Relaxed crystal structures

K2AgTaSe4 (Fddd), relaxed in r2SCAN+rVV10:
{"group": "Fddd", "origin": 2, "cell": {"a": 6.064, "b": 13.466, "c": 23.33}, "sites": [["K", "16g", 0.125, 0.125, 0.4429], ["Ag", "8a", 0.125, 0.125, 0.125], ["Ta", "8b", 0.125, 0.125, 0.625], ["Se", "32h", 0.0931, 0.268, 0.9355]]}

Cs2CuTaSe4 (C2), relaxed in r2SCAN+rVV10:
{"group": "C2", "cell": {"a": 7.791, "b": 12.601, "c": 5.766, "beta": 111.68}, "sites": [["Cs", "2a", 0, 0.638, 0], ["Cs", "2b", 0, 0.3507, 0.5], ["Cu", "2a", 0, -0.0063, 0], ["Ta", "2b", 0, -0.0085, 0.5], ["Se", "4c", 0.8074, 0.8845, 0.1563], ["Se", "4c", 0.1909, 0.1015, 0.3524]]}

Rb2CuTaSe4 (F222), relaxed in r2SCAN+rVV10:
{"group": "F222", "cell": {"a": 5.72, "b": 13.839, "c": 24.445}, "sites": [["Rb", "8h", 0.25, 0.25, 0.0717], ["Rb", "8g", 0, 0, 0.3208], ["Cu", "4a", 0, 0, 0], ["Ta", "4b", 0, 0, 0.5], ["Cu", "4c", 0.25, 0.25, 0.25], ["Ta", "4d", 0.25, 0.25, 0.75], ["Se", "16k", 0.255, 0.1005, 0.9437], ["Se", "16k", 0.5035, 0.3508, 0.1941]]}

Li2CuTaSe4 (P-42m), relaxed in r2SCAN+rVV10:
{"group": "P-42m", "cell": {"a": 6.168, "c": 5.592}, "sites": [["Li", "2e", 0.5, 0, 0], ["Cu", "1c", 0, 0, 0.5], ["Ta", "1a", 0, 0, 0], ["Se", "4n", 0.2272, 0.2272, 0.247]]}

Li2CuTaSe4 (Pma2), relaxed in r2SCAN+rVV10:
{"group": "Pma2", "cell": {"a": 8.124, "b": 8.435, "c": 6.173}, "sites": [["Li", "2b", 0, 0.5, 0.98], ["Li", "2c", 0.25, 0.2205, 0.4903], ["Cu", "2a", 0, 0, -0.0118], ["Ta", "2c", 0.25, 0.2287, -0.0093], ["Se", "2c", 0.25, 0.9901, 0.211], ["Se", "2c", 0.25, 0.4562, 0.2236], ["Se", "4d", 0.0085, 0.236, 0.762]]}

Na2CuTaSe4 (I222), relaxed in r2SCAN:
{"group": "I222", "cell": {"a": 7.287, "b": 11.879, "c": 5.743}, "sites": [["Na", "4g", 0, 0.3047, 0], ["Cu", "2c", 0, 0, 0.5], ["Ta", "2a", 0, 0, 0], ["Se", "8k", 0.1875, 0.1175, 0.2444]]}

Na2AgTaSe4 (P-42m), relaxed in r2SCAN+rVV10:
{"group": "P-42m", "cell": {"a": 7.124, "c": 6.052}, "sites": [["Na", "2e", 0.5, 0, 0], ["Ag", "1c", 0, 0, 0.5], ["Ta", "1a", 0, 0, 0], ["Se", "4n", 0.2008, 0.2008, 0.2208]]}

Cs2AgTaSe4 (Imm2), relaxed in r2SCAN+rVV10:
{"group": "Imm2", "cell": {"a": 7.513, "b": 12.021, "c": 6.075}, "sites": [["Cs", "4d", 0, 0.3257, 0.27], ["Ag", "2a", 0, 0, 0.4932], ["Ta", "2a", 0, 0, -0.0087], ["Se", "4c", 0.266, 0, 0.2104], ["Se", "4d", 0, 0.1681, 0.7711]]}

Rb2AgTaSe4 (C2), relaxed in r2SCAN:
{"group": "C2", "cell": {"a": 13.961, "b": 6.077, "c": 7.413, "beta": 120.84}, "sites": [["Rb", "4c", 0.3132, 0.265, 0.3453], ["Ag", "2a", 0, 0.4842, 0], ["Ta", "2a", 0, -0.0187, 0], ["Se", "4c", 0.0326, 0.2003, 0.2964], ["Se", "4c", 0.1672, 0.7633, 0.1144]]}

Cs2AgTaSe4 (C2), relaxed in r2SCAN:
{"group": "C2", "cell": {"a": 7.966, "b": 12.787, "c": 6.137, "beta": 112.51}, "sites": [["Cs", "2a", 0, 0.644, 0], ["Cs", "2b", 0, 0.3582, 0.5], ["Ag", "2a", 0, 0.0016, 0], ["Ta", "2b", 0, -0.0034, 0.5], ["Se", "4c", 0.8065, 0.8879, 0.1802], ["Se", "4c", 0.1961, 0.1079, 0.383]]}

Fr2AgTaSe4 (C2), relaxed in r2SCAN+rVV10:
{"group": "C2", "cell": {"a": 7.942, "b": 12.717, "c": 6.117, "beta": 112.7}, "sites": [["Fr", "2a", 0, 0.644, 0], ["Fr", "2b", 0, 0.3579, 0.5], ["Ag", "2a", 0, -0.0018, 0], ["Ta", "2b", 0, -0.005, 0.5], ["Se", "4c", 0.8051, 0.8856, 0.1793], ["Se", "4c", 0.1947, 0.107, 0.38]]}
